Relaxed structures: AlTl on amorphous Al2O3

The learned potential PET-MAD made the oxide and the electrode by melting and quenching. DFT then relaxed the atoms toward forces of 0.1 eV/Å.

A periodic stack of oxide and electrode (Al85O87Tl27), relaxed in r2SCAN:
199
Lattice="10.5 0 0 0 10.5 0 0 0 27.7125" pbc="T T T"
O 7.811 8.77 0.018
Al 10.203 3.668 0.336
O 2.121 6.359 0.524
O 7.242 6.108 0.584
Al 0.456 6.692 0.627
O 1.491 3.544 1.008
O 4.654 1.922 1.131
O 9.35 2.23 1.069
O 4.326 4.884 1.14
O 3.031 9.866 1.211
O 10.115 5.254 1.312
Al 7.578 2.107 1.407
O 6.792 3.714 1.361
O 6.874 0.468 1.479
Al 10.192 0.723 1.531
Al 5.105 0.126 1.625
Al 7.47 9.275 1.736
O 0.474 8.12 1.782
Al 3.034 5.837 1.891
Al 5.143 3.496 1.956
O 5.706 8.881 1.981
O 1.185 1.325 2.155
Al 2.14 8.648 2.21
Al 7.268 6.183 2.384
O 3.332 7.447 2.635
O 8.125 7.771 2.576
O 9.093 10.124 2.573
Al 1.611 3.173 2.756
Al 2.656 0.661 2.932
Al 9.856 5.011 3.064
O 4.397 0.364 3.221
Al 9.753 8.16 3.159
O 7.901 2.217 3.257
O 2.365 4.909 3.262
O 8.147 4.936 3.293
O 5.773 6.302 3.294
Al 4.953 7.861 3.282
O 1.809 9.726 3.597
O 0.118 3.545 3.664
O 5.56 3.632 3.651
O 2.684 2.224 3.8
O 10.307 6.512 3.758
Al 8.374 0.703 4.033
Al 7.42 3.617 4.349
O 10.035 0.902 4.726
Al 5.218 0.051 4.795
O 6.935 0.198 4.768
Al 5.146 5.027 4.765
O 5.012 8.788 4.764
O 10.144 8.639 4.856
Al 2.592 5.423 5.047
Al 0.691 10.037 5.023
Al 10.339 2.603 5.192
O 4.026 6.457 5.171
Al 3.073 2.438 5.527
O 3.685 4.082 5.519
Al 10.267 6.921 5.51
O 6.654 4.703 5.607
O 8.726 3.11 5.699
O 4.072 0.973 5.875
O 1.288 6.115 6.01
O 1.348 2.779 6.118
O 8.909 6.381 6.319
Al 4.741 7.788 6.255
O 1.604 10.332 6.381
Al 7.346 5.886 6.787
O 6.108 7.036 6.919
Al 3.145 10.426 7.176
O 3.889 8.881 7.25
Al 8.52 3.087 7.615
Al 1.329 3.137 7.989
Al 1.396 5.992 7.96
Tl 8.271 10.472 8.397
Tl 5.68 1.84 8.758
Tl 3.763 4.489 8.889
Tl 1.148 8.77 8.976
Al 10.108 4.642 9.338
Al 2.355 1.116 9.422
Tl 6.991 4.923 9.589
Al 10.262 1.698 9.689
Tl 4.665 7.56 10.376
Tl 7.702 8.272 10.653
Al 1.608 3.403 10.968
Tl 1.776 6.353 11.279
Al 4.01 1.917 11.367
Al 9.441 6.18 11.541
Al 5.959 10.459 11.5
Al 9.142 3.44 11.635
Al 8.56 0.805 11.656
Al 6.499 2.829 11.725
Tl 0.071 8.998 11.974
Tl 3.126 9.683 12.155
Tl 4.198 4.851 12.311
Al 6.932 5.474 12.455
Tl 0.737 1.409 12.951
Al 6.028 8.133 13.301
Tl 0.235 4.614 13.707
Al 8.138 9.736 13.877
Tl 3.843 2.281 14.149
Al 8.445 7.077 14.059
Tl 6.954 1.639 14.393
Tl 2.16 7.482 14.626
Al 3.793 5.21 15.321
Tl 7.791 4.262 15.635
Al 10.114 8.871 15.599
Tl 2.084 0.083 15.696
Al 6.063 6.823 15.706
Tl 5.164 9.638 15.741
Al 1.214 5.081 16.362
Tl 10.215 2.217 16.491
Al 8.584 6.969 16.759
Tl 8.215 0.008 17.213
Tl 2.874 2.925 17.153
Al 5.364 4.635 17.379
Tl 5.896 1.926 17.528
Al 0.863 7.445 17.564
Tl 3.756 7.029 17.953
Al 6.524 8.321 18.038
Tl 9.733 4.923 18.297
Tl 0.81 10.298 18.538
Tl 4.054 10.109 18.698
Al 7.016 5.898 18.947
Al 9.275 8.227 19.051
O 2.717 3.946 20.453
O 7.224 5.494 20.774
Al 8.973 4.564 20.905
O 9.382 8.279 21.055
O 3.935 9.032 21.235
O 8.486 2.827 21.292
Al 2.643 5.445 21.279
O 6.858 10.364 21.358
Al 1.899 2.829 21.454
O 0.297 3.697 21.527
O 1.69 7.036 21.457
O 0.89 1.301 21.731
Al 7.877 8.929 21.725
Al 7.372 1.548 21.847
O 4.253 5.903 21.855
Al 5.985 6.199 21.854
Al 5.308 9.659 22.002
Al 10.498 7.293 22.101
O 6.313 8.001 22.131
Al 9.914 2.201 22.247
O 9.668 5.734 22.205
Al 2.888 8.145 22.258
O 5.983 2.315 22.374
O 2.988 2.044 22.795
O 8.786 0.881 22.853
Al 1.885 0.664 23.045
O 2.046 4.939 23.011
O 1.862 9.396 22.99
Al 0.28 4.637 23.192
O 4.78 0.077 23.433
Al 4.665 2.238 23.448
O 8.148 8.85 23.482
O 6.487 5.99 23.604
O 10.292 3.021 23.786
Al 3.546 5.493 23.801
O 3.463 7.362 23.75
O 4.657 4.058 23.912
O 0.207 7.614 23.932
Al 6.874 7.71 24.1
Al 8.698 10.378 24.33
Al 6.259 4.481 24.538
O 1.125 0.5 24.648
Al 1.111 9.11 24.614
O 7.653 3.411 24.691
O 10.08 5.188 24.839
O 5.53 8.527 25
Al 5.431 10.363 25.072
O 7.173 0.139 25.169
O 5.357 1.841 25.154
Al 9.665 6.822 25.229
Al 9.459 3.506 25.296
O 9.867 9.472 25.377
Al 3.945 7.609 25.508
O 9.151 1.546 25.589
Al 7.327 1.87 25.562
O 3.455 5.831 25.583
O 7.873 7.158 25.564
O 2.547 8.866 25.918
Al 0.318 1.09 26.16
O 6.004 4.779 26.305
O 0.523 2.979 26.496
O 4.656 0.132 26.815
O 3.75 3.372 26.809
O 10.192 7.385 26.903
O 2.04 1.093 26.985
Al 4.981 2.019 26.966
O 8.862 4.14 26.958
Al 4.364 5.239 26.98
O 5.003 7.112 27.021
Al 9.422 9.023 27.023
Al 6.794 7.351 27.078
Al 2.974 10.128 27.139
O 6.802 2.252 27.204
Al 2.165 2.83 27.251
Al 7.238 4.437 27.521
O 10.276 10.434 27.668

A periodic stack of oxide and electrode (Al85O87Tl27), relaxed in r2SCAN:
199
Lattice="10.5 0 0 0 10.5 0 0 0 28.3901" pbc="T T T"
O 6.35 3.92 0.223
Al 3.003 6.234 0.196
Al 0.563 0.637 0.281
O 9.154 4.667 0.263
O 6.615 6.399 0.392
O 3.056 4.503 0.477
Al 5.855 2.249 0.575
O 4.136 1.786 0.701
Al 2.798 2.917 0.943
O 1.136 6.396 0.888
Al 3.752 0.03 0.954
Al 7.577 5.087 1.147
Al 1.264 8.231 1.073
O 1.998 10.185 1.056
Al 5.805 7.94 1.161
O 9.91 8.612 1.276
Al 10.298 5.473 1.418
O 4.231 6.961 1.528
O 5.1 9.742 1.759
O 10.409 1.366 1.863
O 6.364 1.758 2.187
O 8.901 6.356 2.172
O 8.2 10.038 2.545
O 0.386 4.369 2.641
O 6.786 7.902 2.634
Al 6.46 0.012 2.735
O 2.449 2.633 2.68
O 2.039 8.043 2.709
Al 8.631 8.25 2.675
Al 0.675 2.632 2.841
O 7.5 4.404 2.769
Al 3.428 6.881 3.13
Al 9.412 0.696 3.328
Al 6.793 2.977 3.556
O 2.822 5.299 3.668
Al 8.248 5.778 3.822
O 8.037 1.721 4.033
O 5.032 3.301 4.118
Al 3.205 3.497 4.134
Al 1.203 8.625 4.118
O 10.35 9.758 4.205
O 0.061 1.845 4.259
Al 0.99 5.235 4.267
O 6.034 9.864 4.31
O 8.622 7.607 4.368
Al 6.204 7.945 4.39
O 4.358 7.636 4.515
O 6.595 6.141 4.636
O 9.668 5.153 4.735
O 1.114 7.006 4.902
O 1.597 3.736 5.115
O 2.356 9.474 5.134
O 7.18 3.596 5.405
O 3.551 2.043 5.609
Al 0.573 2.443 5.829
Al 8.092 2 5.854
Al 5.216 2.747 5.874
Al 3.575 8.408 5.935
Al 2.883 0.476 6.015
Al 10.259 10.143 6.039
Al 6.6 5.147 6.085
Al 6.1 10.162 6.07
Al 8.417 7.699 6.165
O 6.819 8.482 6.169
O 8.774 0.427 6.273
O 6.326 1.411 6.277
O 1.144 0.829 6.465
O 9.548 3.059 6.515
Al 9.488 4.845 6.498
O 4.333 9.93 6.52
Al 0.9 7.163 6.707
O 10.052 8.425 6.67
O 8.079 5.965 6.766
O 5.237 4.293 6.872
O 0.316 5.653 7.213
O 2.553 7.658 7.187
Al 4.492 4.721 8.51
Al 3.284 6.979 8.826
Tl 1.823 3.877 8.953
Tl 7.899 1.888 9.393
Tl 5.667 9.985 9.703
Tl 6.427 6.809 9.835
Tl 9.522 4.577 10.18
Tl 4.811 2.489 10.367
Tl 2.618 0.406 10.715
Al 1.512 6.382 10.697
Tl 9.443 7.728 10.838
Al 4.178 5.336 11.126
Al 3.969 8.149 11.164
Tl 10.217 1.667 12.011
Tl 6.902 4.094 11.971
Al 1.487 8.661 12.101
Tl 7.772 10.304 12.114
Tl 2.491 3.314 12.474
Al 2.553 6.299 13.107
Tl 5.134 0.699 13.181
Tl 10.089 4.728 13.219
Al 5.386 6.742 13.165
Al 10.048 9.61 13.655
Tl 8.317 7.213 13.792
Al 3.653 8.609 13.942
Tl 2.113 0.586 14.087
Tl 7.985 2.517 14.656
Al 6.768 5.215 15.055
Tl 0.693 7 15.249
Tl 3.856 5.164 15.302
Al 5.669 8.037 15.643
Tl 7.871 9.97 15.649
Tl 4.752 1.901 16.142
Tl 0.576 3.781 16.058
Al 0.397 9.901 16.202
Al 3.285 9.375 16.55
Al 1.995 1.434 17.032
Al 8.318 4.04 17.427
Al 7.423 6.675 17.412
Al 9.724 1.512 17.608
Al 5.679 9.895 17.855
Al 7.033 1.721 17.988
Al 1.428 7.758 17.956
Al 4.749 7.109 18.11
Al 9.272 8.712 18.06
Tl 5.471 4.244 18.31
Tl 2.475 5.056 18.367
Tl 9.85 5.901 18.951
Al 1.004 10.303 19.067
Al 3.438 9.134 19.282
Tl 3.819 1.614 19.379
Al 0.86 2.744 19.419
Al 6.928 8.24 19.557
Tl 8.546 0.272 19.922
O 3.657 8.848 21.041
O 0.393 2.885 21.185
O 6.629 7.836 21.411
O 1.714 5.517 21.812
Al 4.861 7.828 21.841
Al 2.142 9.66 21.785
O 6.034 3.31 21.9
O 4.542 6.058 21.939
Al 10.048 1.485 22.02
O 0.521 10.442 22.214
O 9.649 7.747 22.266
Al 0.632 6.769 22.435
Al 5.777 4.89 22.495
Al 0.731 3.943 22.628
Al 7.887 7.396 22.637
O 1.775 8.102 22.825
Al 3.166 5.239 22.868
O 6.199 0.369 23.045
Al 9.702 9.506 23.128
O 2.917 0.07 23.189
O 8.807 0.662 23.163
Al 6.083 2.181 23.207
O 2.372 3.633 23.248
O 7.188 5.796 23.281
O 10.206 2.663 23.527
O 0.033 5.424 23.536
O 4.543 8.502 23.475
O 8.085 8.722 23.792
O 4.661 4.429 23.869
Al 4.649 10.357 23.901
O 4.65 1.722 24.229
Al 2.956 7.97 24.165
O 7.395 3.038 24.257
Al 7.251 10.16 24.301
Al 3.336 2.801 24.442
O 3.131 6.254 24.45
Al 1.728 0.148 24.538
Al 8.873 1.991 24.508
O 0.153 9.811 24.646
Al 7.402 4.78 24.797
O 1.985 1.738 25.293
Al 0.065 5.741 25.251
O 2.762 9.293 25.354
O 5.782 9.905 25.398
O 8.134 0.604 25.494
Al 4.231 5.238 25.512
O 0.705 7.29 25.544
O 8.852 5.254 25.715
O 6.08 5.079 25.943
O 3.312 3.747 25.972
Al 10.492 8.783 26.091
O 9.081 2.623 26.437
O 0.645 4.404 26.399
Al 1.798 3.033 26.569
O 9.057 8.389 26.896
Al 9.478 4.194 26.997
Al 8.231 1.254 27.092
Al 2.627 9.304 27.11
Al 5.839 10.075 27.146
O 4.193 6.071 27.171
O 0.962 9.947 27.179
O 6.542 1.199 27.684
Al 5.737 5.356 27.661
O 4.139 10.031 27.656
O 2.466 7.92 28.114
O 9.242 0.373 28.19
O 1.516 2.226 28.168
O 6.807 9.037 28.306
Al 8.682 9.161 28.35

A periodic stack of oxide and electrode (Al85O87Tl27), relaxed in r2SCAN:
199
Lattice="10.5 0 0 0 10.5 0 0 0 28.1485" pbc="T T T"
O 0.097 7.228 0.08
O 4.968 2.217 0.152
O 4.365 5.15 0.213
O 7.168 3.947 0.344
O 6.181 10.176 0.29
Al 6.15 8.474 0.408
O 0.836 1.477 0.609
Al 1.039 3.245 0.692
Al 5.498 3.867 0.661
O 7.872 7.994 0.764
Al 2.793 5.147 1.048
Al 6.019 1.097 1.184
O 0.872 9.413 1.162
O 4.808 7.972 1.365
Al 8.315 3.317 1.45
O 10.073 3.802 1.526
O 7.735 1.598 1.734
O 2.567 3.488 1.688
Al 0.661 7.712 1.847
O 1.968 6.407 1.938
Al 1.145 0.414 2.047
O 5.234 3.862 2.452
O 9.597 6.802 2.47
Al 8.012 7.594 2.54
O 5.066 1.243 2.695
O 2.657 0.833 2.796
Al 3.709 2.595 2.773
Al 8.444 0.478 2.934
O 8.155 4.357 2.911
Al 9.819 5.064 2.89
O 6.538 6.619 2.858
Al 4.944 7.494 3.01
O 10.226 0.532 3.072
O 7.883 9.282 3.197
Al 6.486 4.872 3.307
Al 4.064 0.074 3.596
O 3.933 6.233 3.738
O 1.155 7.958 3.72
Al 2.092 6.37 3.775
O 0.682 5.176 4.006
O 4.702 8.98 3.99
O 3.155 2.985 4.43
O 8.299 1.079 4.57
Al 10.254 0.635 4.891
O 6.58 4.837 5.018
O 7.98 7.355 5.051
Al 7.944 9.06 5.053
O 0.237 2.277 5.233
O 4.137 0.567 5.295
Al 0.6 8.61 5.302
O 9.591 9.542 5.387
O 1.422 10.216 5.38
Al 4.057 5.998 5.628
O 2.301 6.145 5.566
Al 1.79 3.008 5.676
Al 4.241 2.417 5.809
O 9.308 4.984 5.795
Al 0.566 5.643 5.881
Al 7.778 5.882 5.925
Al 5.013 9.096 5.904
O 6.69 9.967 5.97
Al 7.351 1.273 6.058
O 5.05 7.346 6.065
O 5.96 2.364 6.216
O 4.359 4.345 6.286
Al 9.728 3.331 6.367
Al 2.687 0.24 6.529
O 0.291 7.337 6.531
Al 6.085 4.136 6.643
O 0.885 4.1 6.73
O 2.774 2.013 6.765
O 8.53 2.235 6.928
O 3.767 9.476 7.207
O 7.1 5.288 7.421
Al 0.603 7.655 8.354
Tl 0.676 0.214 8.656
Al 3.094 8.758 8.799
Tl 5.673 6.954 9.25
Tl 4.556 3.765 9.47
Tl 8.59 9.229 9.503
Al 2.398 6.205 9.712
Tl 9.447 6.038 10.435
Tl 1.417 3.501 10.502
Tl 7.885 2.162 10.632
Al 0.872 8.647 10.982
Tl 5.846 10.001 10.981
Tl 2.76 0.467 11.087
Al 6.825 4.921 11.12
Al 10.394 0.634 11.472
Al 3.46 8.093 11.507
Al 4.014 5.413 11.797
Tl 4.965 2.37 12.294
Al 1.318 6.181 12.272
Al 8.955 8.857 12.35
Tl 6.283 7.308 12.63
Al 8.327 0.958 13.423
Al 7.717 3.66 13.391
Tl 0.021 3.021 13.54
Tl 9.154 6.276 13.718
Al 2.544 4.38 13.833
Tl 0.813 9.428 14.144
Tl 3.893 8.273 14.471
Al 7.411 9.26 14.464
Tl 2.536 1.502 14.64
Tl 5.215 4.447 14.771
Al 1.522 6.644 15.015
Tl 5.44 0.637 15.084
Al 9.411 0.242 15.933
Al 7.904 2.604 15.857
Tl 6.704 6.727 16.144
Al 2.084 4.299 16.476
Tl 9.724 4.844 16.575
Tl 9.602 7.962 17.024
Al 7.257 9.472 17.13
Al 0.333 2.097 17.31
Al 5.759 2.101 17.552
Tl 1.449 9.843 17.579
Al 1.92 6.788 17.713
Tl 4.237 8.485 17.655
Tl 4.605 5.033 18.038
Al 8.308 1.304 18.212
Tl 3.057 1.941 18.191
Al 7.428 4.215 18.209
Al 5.812 10.45 19.044
Al 1.78 4.472 19.218
Tl 6.892 7.235 19.264
Al 9.703 3.336 19.421
Tl 10.164 6.273 19.499
O 4.085 7.557 20.913
O 5.709 10.25 20.931
O 2.409 4.872 21.092
O 9.366 3.014 21.235
Al 2.873 6.535 21.546
Al 4.527 9.05 21.622
O 6.439 2.602 21.656
Al 7.857 3.735 21.703
O 1.32 7.422 21.723
O 2.945 9.996 21.745
O 1.296 2.16 21.795
O 7.782 5.532 21.919
Al 9.151 6.699 21.933
Al 6.668 0.849 21.955
O 0.158 10.348 21.994
Al 1.42 9.117 22.071
Al 10.101 1.677 22.194
O 3.681 2.449 22.196
Al 2.241 3.584 22.241
O 8.383 0.75 22.283
O 8.53 8.254 22.314
Al 2.583 1.075 22.401
O 5.161 4.977 22.644
Al 5.128 3.263 22.659
Al 9.151 9.739 22.784
Al 6.697 5.394 23.322
O 4.938 8.651 23.306
O 2.944 6.544 23.397
O 10.047 6.268 23.479
O 5.924 0.639 23.561
O 7.626 3.791 23.623
Al 1.223 6.99 23.752
O 1.28 8.756 23.815
O 10.21 2.344 23.915
O 2.183 3.718 24.045
O 2.038 0.801 24.07
Al 4.39 7.117 24.271
O 5.087 3.129 24.504
O 6.28 6.658 24.46
O 9.546 10.002 24.502
Al 5.307 9.755 24.707
Al 8.812 3.041 24.762
Al 6.086 1.75 24.946
Al 0.834 10.104 24.898
Al 1.368 2.247 24.954
Al 3.605 3.957 25.152
Al 9.713 5.932 25.223
O 6.988 9.327 25.433
O 7.804 1.645 25.481
O 0.905 6.411 25.525
O 4.103 5.624 25.592
O 4.145 8.521 25.568
O 9.365 4.342 25.734
Al 7.031 7.576 25.74
Al 8.425 10.427 25.797
O 5.005 0.696 25.851
O 0.571 1.091 26.088
O 2.919 2.671 26.222
O 8.699 7.178 26.153
O 1.245 9.179 26.39
Al 2.93 8.935 26.821
Al 3.894 1.387 27.05
Al 4.429 6.434 27.137
O 5.957 7.335 27.141
Al 1.29 6.417 27.22
O 9.319 9.85 27.259
O 2.865 7.243 27.479
Al 0.721 0.024 27.56
O 2.966 0.018 27.602
Al 9.176 8.104 27.681
O 1.55 4.779 27.931

A periodic stack of oxide and electrode (Al85O87Tl27), relaxed in r2SCAN:
199
Lattice="10.5 0 0 0 10.5 0 0 0 29.0219" pbc="T T T"
Al 3.978 1.464 0.137
O 4.867 3 0.096
Al 2.35 5.726 0.327
O 5.95 7.724 0.302
O 5.358 0.156 0.442
Al 9.552 5.54 0.353
Al 4.709 9.018 0.55
Al 10.081 9.825 0.642
Al 6.481 3.396 0.69
O 8.971 3.834 0.657
O 0.693 5.297 0.85
Al 7.061 0.215 0.885
O 7.415 1.923 0.934
O 8.465 6.683 0.91
O 1.451 9.8 0.855
O 10.102 1.052 0.963
O 2.54 7.347 1.047
Al 1.492 1.061 1.408
O 6.06 5.018 1.464
Al 6.87 6.637 1.46
Al 9.154 2.347 1.731
O 3.314 1.462 1.936
O 2.85 4.782 1.872
O 9.756 8.92 2.109
O 4.281 9.083 2.271
O 0.661 2.728 2.399
Al 1.161 4.444 2.4
Al 4.513 4.908 2.45
O 7.077 9.87 2.502
Al 3.181 7.733 2.651
O 4.48 6.558 3.117
O 7.159 7.285 3.121
Al 8.312 8.691 3.118
O 1.121 0.319 3.205
O 8.394 2.308 3.282
Al 4.017 2.145 3.42
Al 0.492 9.189 3.379
Al 5.477 9.836 3.437
O 4.902 3.631 3.495
O 5.42 1.063 3.817
O 0.431 4.991 3.834
O 1.845 8.069 3.759
Al 1.022 1.88 3.97
Al 7.132 1.697 4.316
Al 5.768 7.093 4.281
O 2.561 2.68 4.419
O 9.538 8.776 4.456
O 5.417 8.7 4.713
O 7.845 0.395 5.228
O 0.166 1.511 5.427
O 6.164 5.807 5.402
O 2.675 5.877 5.367
Al 0.1 5.217 5.502
Al 1.944 7.442 5.522
O 6.841 2.922 5.574
Al 2.73 4.15 5.64
O 0.273 6.92 5.996
Al 9.242 0.644 6.142
Al 5.673 4.178 6.089
O 8.958 4.845 6.062
Al 9.549 8.205 6.147
O 1.078 3.948 6.416
O 2.103 8.906 6.419
O 4.119 3.72 6.509
Al 7.576 5.946 6.535
Al 8.083 3.427 6.73
O 8.075 7.544 6.702
O 10.007 9.739 6.949
Al 0.492 2.387 6.96
O 9.195 2.184 7.246
O 6.902 4.56 7.456
Al 1.254 9.821 7.609
O 1.307 1.154 7.898
Tl 6.325 9.756 8.076
Tl 2.642 6.38 9.611
Al 1.155 1.15 9.795
Tl 8.92 0.232 10.022
Tl 2.902 3.372 10.04
Al 1.718 9.089 10.098
Tl 5.763 1.707 10.277
Al 4.592 8.636 10.264
Tl 7.405 8 10.971
Al 3.216 0.493 11.199
Tl 10.301 7.401 11.444
Tl 0.305 3.042 12.029
Tl 5.402 4.448 12.028
Al 2.837 8.413 12.341
Tl 7.912 2.143 12.502
Al 5.574 9.93 12.453
Al 5.156 7.198 12.622
Tl 2.285 5.542 12.721
Al 4.476 1.819 13.196
Tl 9.037 9.829 13.581
Tl 1.378 0.841 14.034
Tl 8.854 6.473 14.576
Tl 1.092 8.271 14.601
Al 3.928 9.746 14.576
Al 6.61 0.6 14.685
Al 6.522 8.351 14.701
Al 3.775 4.06 14.785
Al 6.621 3.294 14.897
Al 5.983 5.788 15.152
Tl 9.566 3.352 15.325
Al 1.325 5.502 15.392
Al 4.102 1.575 16
Al 1.743 2.992 16.187
Tl 3.781 7.159 16.334
Tl 9.393 0.019 16.712
Al 5.495 9.8 16.85
Al 7.063 1.753 17.14
Al 4.901 3.873 17.29
Al 7.569 4.64 17.281
Tl 2.134 10 17.342
Tl 0.128 7.459 17.604
Tl 7.578 7.462 17.825
Tl 2.095 5.213 18.49
Tl 9.869 3.363 18.596
Al 2.185 2.309 18.651
Al 4.86 1.331 18.77
Al 7.234 10.119 18.943
Al 4.422 9.059 19.22
Tl 5.166 6.228 19.301
Tl 10.304 0.276 19.716
Tl 7.075 3.109 19.86
Al 4.209 3.633 19.934
Al 2.847 0.476 20.416
O 9.507 5.701 20.618
Tl 5.87 0.138 21.312
Al 10.185 4.415 21.575
Al 10.164 6.981 21.586
O 0.796 8.284 21.587
O 3.836 3.817 21.723
O 0.604 2.866 21.929
O 2.743 1.08 22.185
Al 2.407 2.819 22.343
O 0.717 5.626 22.406
O 8.802 7.835 22.449
O 9.047 0.59 22.466
O 6.635 5.893 22.482
Al 5.062 4.949 22.571
O 8.859 3.741 22.694
Al 9.708 2.122 22.838
Al 1.49 8.637 23.102
Al 9.112 9.497 23.127
O 3.837 6.102 23.191
O 3.161 9.163 23.284
Al 3.925 0.382 23.444
Al 7.577 4.701 23.426
Al 7.332 7.338 23.447
Al 2.119 5.587 23.479
O 6.045 3.829 23.73
O 2.18 3.832 23.795
O 0.225 9.524 23.985
Al 3.937 7.713 24.097
O 5.716 7.877 24.059
O 1.769 7.198 24.211
O 3.992 2.066 24.268
O 7.798 9.125 24.278
O 9.956 2.109 24.6
O 8.079 6 24.602
Al 5.609 2.535 24.928
Al 6.223 9.319 25.012
O 4.742 10.256 24.95
Al 3.107 3.497 25.305
O 7.063 1.663 25.366
O 0.077 5.095 25.543
Al 0.174 3.327 25.721
O 2.748 5.356 25.671
Al 0.269 9.416 25.742
Al 8.72 1.394 25.752
Al 1.244 6.472 25.881
O 10.347 7.648 25.928
O 3.683 7.927 25.866
Al 9.092 6.323 26.081
O 1.763 2.669 26.203
O 4.699 3.501 26.168
O 9.271 10.268 26.324
O 1.677 10.169 26.451
Al 4.106 9.633 26.631
O 5.914 9.062 26.782
O 9.372 2.673 26.871
Al 3.615 6.42 26.89
O 5.41 6.103 27.042
O 7.999 7.537 27.009
Al 2.191 1.205 27.161
O 3.91 0.828 27.339
Al 6.319 7.503 27.527
O 9.233 5.34 27.626
O 1.881 6.886 27.609
Al 8.855 8.976 27.55
Al 5.074 4.303 27.703
Al 8.544 3.753 27.927
O 6.839 3.953 28.028
O 3.575 5.155 28.255
O 10.457 8.72 28.289
O 3.559 8.888 28.26
Al 1.818 8.471 28.704
O 2.123 1.699 28.84
O 8.258 9.842 28.959
